Relaxed structures: I41/a SrAu2O4(100) on P63mc AlN(10-10)

1 cell of SrAu2O4(100) on 4 of AlN(10-10), with [010] along [1-210]; the film is strained by +0.4% and −2.5% in the plane and +1.4% along its normal. The learned potential PET-MAD placed the film on the substrate, for up to three pairs of terminations. DFT then relaxed up to 6 Å on each side of the interface, with the rest of the substrate held and the rest of the film rigid, and the same atoms of each slab alone.

The interface (56 Al, 24 Au, 56 N, 48 O and 12 Sr atoms), relaxed in r2SCAN+rVV10:
196
Lattice="6.2031 0 0 0 9.9436 0 0 0 50.4" pbc="T T F"
N 3.1 3.088 6.755
N 6.202 3.088 6.755
N 3.1 8.06 6.755
N 6.202 8.06 6.755
Al 3.099 4.838 6.951
Al 6.2 4.838 6.951
Al 3.099 9.81 6.951
Al 6.2 9.81 6.951
Al 1.55 2.504 7.521
Al 4.652 2.504 7.521
Al 1.55 7.476 7.521
Al 4.652 7.476 7.521
N 1.548 0.605 7.584
N 4.65 0.605 7.584
N 1.548 5.576 7.584
N 4.65 5.576 7.584
N 1.55 3.065 9.394
N 4.651 3.065 9.394
Al 1.55 4.949 9.43
Al 4.651 4.949 9.43
N 1.55 8.037 9.394
N 4.651 8.037 9.394
Al 1.55 9.921 9.43
Al 4.651 9.921 9.43
N 3.1 0.586 10.281
N 6.202 0.586 10.281
Al 3.101 2.49 10.277
Al 6.202 2.49 10.277
N 3.1 5.558 10.281
N 6.202 5.558 10.281
Al 3.101 7.461 10.277
Al 6.202 7.461 10.277
N 0 3.066 12.075
N 3.102 3.066 12.075
Al 0 4.963 12.075
Al 3.102 4.963 12.075
N 0 8.038 12.075
N 3.102 8.038 12.075
Al 0 9.935 12.075
Al 3.102 9.935 12.075
N 1.551 0.58 12.97
N 4.652 0.58 12.97
Al 1.551 2.478 12.97
Al 4.652 2.478 12.97
N 1.551 5.552 12.97
N 4.652 5.552 12.97
Al 1.551 7.449 12.97
Al 4.652 7.449 12.97
N 1.551 3.066 14.761
N 4.652 3.066 14.761
Al 1.551 4.963 14.761
Al 4.652 4.963 14.761
N 1.551 8.038 14.761
N 4.652 8.038 14.761
Al 1.551 9.935 14.761
Al 4.652 9.935 14.761
N 0 0.58 15.656
N 3.102 0.58 15.656
Al 0 2.478 15.656
Al 3.102 2.478 15.656
N 0 5.552 15.656
N 3.102 5.552 15.656
Al 0 7.449 15.656
Al 3.102 7.449 15.656
N 0 3.066 17.447
N 3.102 3.066 17.447
Al 0 4.963 17.447
Al 3.102 4.963 17.447
N 0 8.038 17.447
N 3.102 8.038 17.447
Al 0 9.935 17.447
Al 3.102 9.935 17.447
N 1.551 0.58 18.342
N 4.652 0.58 18.342
Al 1.551 2.478 18.342
Al 4.652 2.478 18.342
N 1.551 5.552 18.342
N 4.652 5.552 18.342
Al 1.551 7.449 18.342
Al 4.652 7.449 18.342
N 1.56 3.071 20.13
N 4.653 3.061 20.132
Al 4.646 4.957 20.135
N 1.543 8.036 20.122
N 4.644 8.045 20.129
Al 1.573 9.934 20.13
Al 4.654 9.943 20.137
Al 1.55 4.965 20.154
N 0.025 0.594 20.996
Al 0.011 2.494 21.029
Al 3.102 2.478 21.04
Al 3.089 7.449 21.014
Al 6.193 7.441 21.008
N 3.109 0.576 21.075
N 6.184 5.549 21.05
N 3.111 5.553 21.055
Al 0.038 0.004 22.751
N 0.001 3.084 22.805
N 3.122 3.08 22.809
N 3.052 8.036 22.79
N 6.183 8.043 22.788
Al 3.144 4.947 22.869
Al 6.145 4.947 22.866
Al 3.169 9.912 22.895
N 1.545 5.533 23.602
N 4.753 0.619 23.657
N 1.592 0.727 23.678
Al 4.662 2.497 23.707
Al 1.518 7.406 23.654
Al 4.601 7.411 23.682
Al 1.569 2.667 23.775
N 4.637 5.55 23.855
O 1.443 0.484 25.16
O 4.361 8.222 25.182
O 4.599 3.001 25.349
Au 5.874 9.434 25.333
O 1.471 3.376 25.407
O 1.35 7.443 25.428
Au 1.347 5.391 25.632
Au 4.471 4.877 26.024
Sr 0.033 2.053 26.841
Sr 2.867 8.83 26.831
O 4.353 6.53 27.185
O 0.969 5.455 27.701
O 1.884 0.856 27.932
O 4.341 4.067 27.873
Au 6.104 7.199 27.902
O 5.195 8.997 27.885
Au 3.064 2.502 27.96
O 1.58 7.996 28.74
O 4.986 1.622 28.899
Sr 3.053 6.006 29.404
Au 1.411 9.838 29.62
Au 4.625 9.782 29.637
Sr 6.13 3.673 29.732
O 4.347 7.997 30.498
O 1.255 1.625 30.571
O 2.076 4.085 30.957
O 5.184 5.556 30.959
Au 3.017 2.334 31.158
Au 6.121 7.308 31.155
O 3.955 0.582 31.354
O 0.858 9.058 31.356
O 4.773 3.073 31.782
O 1.674 6.568 31.779
Sr 6.12 1.092 32.723
Au 1.465 4.82 32.721
Au 4.569 4.823 32.722
Sr 3.017 8.547 32.722
O 1.262 3.071 33.662
O 4.362 6.569 33.668
O 2.082 0.584 34.09
O 5.178 9.056 34.088
Au 3.019 2.336 34.287
Au 6.118 7.306 34.289
O 3.959 4.087 34.488
O 0.853 5.554 34.485
O 4.775 1.596 34.91
O 1.671 8.045 34.913
Sr 6.118 3.576 35.853
Sr 3.018 6.064 35.854
Au 1.467 9.795 35.854
Au 4.567 9.791 35.853
O 1.26 1.597 36.799
O 4.363 8.043 36.793
O 2.076 4.085 37.219
O 5.184 5.556 37.222
Au 3.017 2.334 37.421
Au 6.121 7.308 37.418
O 3.955 0.582 37.617
O 0.858 9.058 37.619
O 4.773 3.073 38.044
O 1.674 6.568 38.042
Sr 6.124 1.086 38.979
Au 1.477 4.825 38.991
Au 4.574 4.828 38.993
Sr 3.025 8.535 38.99
O 1.322 3.063 39.916
O 4.317 6.563 39.928
O 2.184 0.606 40.303
O 5.184 9.065 40.325
Au 3.108 2.362 40.545
Au 6.067 7.303 40.557
O 4.029 4.117 40.785
O 0.839 5.555 40.755
O 4.859 1.647 41.177
O 1.603 8.043 41.155
Sr 0.092 3.485 42.065
Sr 2.977 6.176 42.138
Au 1.434 9.789 42.078
Au 4.608 9.809 42.112
O 4.36 8.01 42.789
O 1.174 1.456 43.169
O 2.123 4.148 43.32
Au 2.905 2.367 43.536
O 4.027 0.782 43.775

The strained slab of I41/a SrAu2O4(100) alone (24 Au, 48 O and 12 Sr atoms), relaxed in r2SCAN+rVV10:
84
Lattice="6.2031 0 0 0 9.9436 0 0 0 32" pbc="T T F"
O 4.668 6.024 6.496
Au 5.879 7.535 6.763
O 0.449 9.329 7.033
O 1.445 6.746 7.197
O 4.488 3.306 7.481
Sr 5.831 1.413 8.189
Au 1.19 5.082 8.23
Au 4.179 5.082 8.16
Sr 2.518 8.75 8.245
O 0.989 3.328 9.134
O 3.924 6.859 9.112
O 1.75 0.838 9.544
O 4.766 9.332 9.52
Au 2.723 2.58 9.741
Au 5.685 7.575 9.738
O 3.635 4.331 9.95
O 0.403 5.83 10.002
O 4.464 1.831 10.367
O 1.266 8.283 10.366
Au 1.113 0.097 11.303
Au 4.213 0.098 11.305
Sr 5.769 3.809 11.311
Sr 2.666 6.301 11.313
O 0.922 1.839 12.249
O 4.013 8.287 12.245
O 1.73 4.331 12.667
O 4.837 5.803 12.669
Au 2.67 2.581 12.868
Au 5.774 7.555 12.866
O 3.608 0.829 13.064
O 0.511 9.305 13.066
O 4.426 3.32 13.492
O 1.327 6.815 13.489
Sr 5.773 1.339 14.433
Au 1.119 5.066 14.431
Au 4.222 5.07 14.433
Sr 2.67 8.794 14.432
O 0.915 3.318 15.372
O 4.015 6.816 15.378
O 1.736 0.831 15.8
O 4.831 9.303 15.798
Au 2.673 2.583 15.997
Au 5.772 7.553 16
O 3.613 4.333 16.198
O 0.507 5.801 16.196
O 4.429 1.843 16.621
O 1.325 8.292 16.623
Au 1.121 0.098 17.564
Au 4.22 0.095 17.563
Sr 5.772 3.822 17.563
Sr 2.671 6.31 17.564
O 0.913 1.844 18.509
O 4.016 8.29 18.503
O 1.73 4.331 18.93
O 4.837 5.803 18.932
Au 2.67 2.581 19.131
Au 5.774 7.555 19.128
O 3.608 0.829 19.327
O 0.511 9.305 19.329
O 4.426 3.32 19.755
O 1.327 6.815 19.752
Sr 5.778 1.333 20.689
Au 1.13 5.072 20.701
Au 4.228 5.075 20.703
Sr 2.678 8.781 20.7
O 0.976 3.31 21.627
O 3.971 6.81 21.639
O 1.838 0.853 22.014
O 4.837 9.312 22.036
Au 2.761 2.609 22.255
Au 5.72 7.549 22.267
O 3.683 4.364 22.496
O 0.492 5.802 22.465
O 4.512 1.894 22.887
O 1.257 8.29 22.866
Au 1.087 0.092 23.788
Au 4.262 0.112 23.822
Sr 5.949 3.732 23.775
Sr 2.63 6.423 23.848
O 4.013 8.257 24.499
O 0.827 1.703 24.879
O 1.777 4.394 25.03
Au 2.558 2.613 25.247
O 3.681 1.029 25.486
